Relaxed crystal structures

In2SnI4 (Cmmm), relaxed in r2SCAN+rVV10:
{"group": "Cmmm", "cell": {"a": 9.952, "b": 13.568, "c": 4.612}, "sites": [["In", "4e", 0.25, 0.25, 0], ["Sn", "2c", 0.5, 0, 0.5], ["I", "4g", 0.2745, 0, 0], ["I", "4j", 0, 0.2631, 0.5]]}

In2Sn3I2 (P-4m2), relaxed in r2SCAN+rVV10:
{"group": "P-4m2", "cell": {"a": 4.711, "c": 12.152}, "sites": [["Sn", "1a", 0, 0, 0], ["Sn", "2g", 0, 0.5, 0.1321], ["In", "2f", 0.5, 0.5, 0.2502], ["I", "2g", 0, 0.5, 0.6037]]}

InSn8 (Imma), relaxed in r2SCAN+rVV10:
{"group": "Imma", "cell": {"a": 12.437, "b": 12.406, "c": 17.574}, "sites": [["In", "4a", 0, 0, 0], ["In", "4e", 0, 0.25, 0.1235], ["Sn", "8h", 0, 0.4321, 0.2156], ["Sn", "8i", 0.1832, 0.25, 0.0326], ["Sn", "8h", 0, 0.3654, 0.3694], ["Sn", "8i", 0.1157, 0.25, 0.8789], ["Sn", "16j", 0.1872, 0.552, 0.1828], ["Sn", "16j", 0.3035, 0.4375, 0.0672]]}

InSn8 (Ima2), no spin, relaxed in r2SCAN+rVV10:
{"group": "Ima2", "cell": {"a": 12.423, "b": 17.594, "c": 12.46}, "sites": [["In", "4b", 0.25, 0.1225, 0], ["In", "4b", 0.25, 0.2264, 0.2054], ["Sn", "4b", 0.25, 0.032, 0.8197], ["Sn", "4b", 0.25, 0.0337, 0.1885], ["Sn", "4b", 0.25, 0.6203, 0.3914], ["Sn", "4b", 0.25, 0.6201, 0.6214], ["Sn", "8c", 0.053, 0.6826, 0.3183], ["Sn", "8c", 0.0528, 0.6827, 0.6941], ["Sn", "8c", 0.0622, 0.0673, 0.7029], ["Sn", "8c", 0.063, 0.0672, 0.3092], ["Sn", "8c", 0.0667, 0.2167, 0.0059], ["Sn", "8c", 0.1342, 0.1295, 0.5063]]}

In2Sn17 (C2), relaxed in r2SCAN+rVV10:
{"group": "C2", "cell": {"a": 14.043, "b": 11.266, "c": 8.953, "beta": 104.67}, "sites": [["In", "2a", 0, 0, 0], ["In", "2a", 0, 0.302, 0], ["Sn", "2b", 0, 0.344, 0.5], ["Sn", "4c", 0.0059, 0.6923, 0.8434], ["Sn", "4c", 0.0535, 0.4554, 0.7886], ["Sn", "4c", 0.1051, 0.9586, 0.5448], ["Sn", "4c", 0.161, 0.1922, 0.4897], ["Sn", "4c", 0.1669, 0.8056, 0.3334], ["Sn", "4c", 0.1668, 0.8459, 0.837], ["Sn", "4c", 0.1738, 0.1927, 0.1778], ["Sn", "4c", 0.2385, 0.9589, 0.1319]]}

In2Sn17 (C2), relaxed in r2SCAN:
{"group": "C2", "cell": {"a": 14.147, "b": 11.311, "c": 9.013, "beta": 104.94}, "sites": [["In", "2a", 0, 0, 0], ["In", "2a", 0, 0.3022, 0], ["Sn", "2b", 0, 0.3421, 0.5], ["Sn", "4c", 0.0059, 0.6907, 0.8438], ["Sn", "4c", 0.0547, 0.4538, 0.7888], ["Sn", "4c", 0.1049, 0.957, 0.5446], ["Sn", "4c", 0.1609, 0.191, 0.4893], ["Sn", "4c", 0.1668, 0.8047, 0.3337], ["Sn", "4c", 0.1665, 0.8436, 0.8368], ["Sn", "4c", 0.1738, 0.1917, 0.1783], ["Sn", "4c", 0.2376, 0.9573, 0.1319]]}

In2Sn17 (P1), relaxed in r2SCAN:
{"group": "P1", "cell": {"a": 9.077, "b": 9.061, "c": 8.997, "alpha": 101.9, "beta": 101.54, "gamma": 77.67}, "sites": [["In", "1a", 0, 0, 0], ["In", "1a", 0.1335, 0.0745, 0.5628], ["Sn", "1a", 0.9276, 0.8662, 0.4716], ["Sn", "1a", 0.6825, 0.3145, 0.0158], ["Sn", "1a", 0.6512, 0.346, 0.514], ["Sn", "1a", 0.2991, 0.7062, 0.8561], ["Sn", "1a", 0.2913, 0.6971, 0.1701], ["Sn", "1a", 0.5852, 0.5215, 0.7999], ["Sn", "1a", 0.473, 0.4115, 0.2309], ["Sn", "1a", 0.9613, 0.3587, 0.508], ["Sn", "1a", 0.6357, 0.034, 0.5196], ["Sn", "1a", 0.3449, 0.9826, 0.3555], ["Sn", "1a", 0.0107, 0.6497, 0.676], ["Sn", "1a", 0.3083, 0.0204, 0.8476], ["Sn", "1a", 0.9787, 0.6857, 0.1818], ["Sn", "1a", 0.9732, 0.3733, 0.1961], ["Sn", "1a", 0.6204, 0.025, 0.8336], ["Sn", "1a", 0.2711, 0.1959, 0.146], ["Sn", "1a", 0.796, 0.7299, 0.888]]}

In2Sn17 (P1), relaxed in r2SCAN+rVV10:
{"group": "P1", "cell": {"a": 9.028, "b": 9.008, "c": 8.934, "alpha": 101.72, "beta": 101.33, "gamma": 77.82}, "sites": [["In", "1a", 0, 0, 0], ["In", "1a", 0.1336, 0.0752, 0.5643], ["Sn", "1a", 0.9277, 0.8664, 0.4716], ["Sn", "1a", 0.6833, 0.3139, 0.0166], ["Sn", "1a", 0.6517, 0.3457, 0.5145], ["Sn", "1a", 0.2991, 0.7062, 0.8556], ["Sn", "1a", 0.2915, 0.6974, 0.1705], ["Sn", "1a", 0.5844, 0.5206, 0.7998], ["Sn", "1a", 0.4735, 0.4127, 0.2323], ["Sn", "1a", 0.9621, 0.3588, 0.5087], ["Sn", "1a", 0.6359, 0.0331, 0.5192], ["Sn", "1a", 0.3452, 0.9821, 0.3563], ["Sn", "1a", 0.011, 0.6496, 0.6766], ["Sn", "1a", 0.3088, 0.0212, 0.8484], ["Sn", "1a", 0.9784, 0.6861, 0.1819], ["Sn", "1a", 0.9739, 0.3729, 0.1958], ["Sn", "1a", 0.6213, 0.0248, 0.8345], ["Sn", "1a", 0.272, 0.1964, 0.1468], ["Sn", "1a", 0.7951, 0.7293, 0.8885]]}

In2Sn17 (P-1), relaxed in r2SCAN+rVV10:
{"group": "P-1", "cell": {"a": 6.327, "b": 6.815, "c": 11.996, "alpha": 84.45, "beta": 95.13, "gamma": 86.41}, "sites": [["Sn", "1a", 0, 0, 0], ["In", "2i", 0.0526, 0.8427, 0.2626], ["Sn", "2i", 0.1052, 0.6851, 0.5256], ["Sn", "2i", 0.156, 0.5255, 0.7875], ["Sn", "2i", 0.2134, 0.3682, 0.0511], ["Sn", "2i", 0.2609, 0.2094, 0.3141], ["Sn", "2i", 0.3178, 0.0535, 0.5781], ["Sn", "2i", 0.3656, 0.8926, 0.8405], ["Sn", "2i", 0.4213, 0.7387, 0.1051], ["Sn", "2i", 0.4718, 0.5752, 0.3674]]}

In2Sn17 (R3), relaxed in r2SCAN+rVV10:
{"group": "R3", "cell": {"a": 20.112, "c": 11.313}, "sites": [["In", "3a", 0, 0, 0], ["Sn", "3a", 0, 0, 0.2486], ["Sn", "9b", 0.1572, 0.8938, -0.0013], ["In", "9b", 0.1587, 0.8958, 0.2469], ["Sn", "9b", 0.3163, 0.7898, -0.0022], ["Sn", "9b", 0.3162, 0.7901, 0.2479], ["Sn", "9b", 0.6314, 0.5796, -0.003], ["Sn", "9b", 0.6322, 0.5787, 0.2474], ["Sn", "9b", 0.7905, 0.4743, -0.0026], ["Sn", "9b", 0.7875, 0.473, 0.247], ["Sn", "9b", 0.2618, 0.158, -0.0038], ["Sn", "9b", 0.2628, 0.1581, 0.2471], ["Sn", "9b", 0.5769, 0.9467, -0.0029], ["Sn", "9b", 0.5806, 0.9481, 0.2468]]}
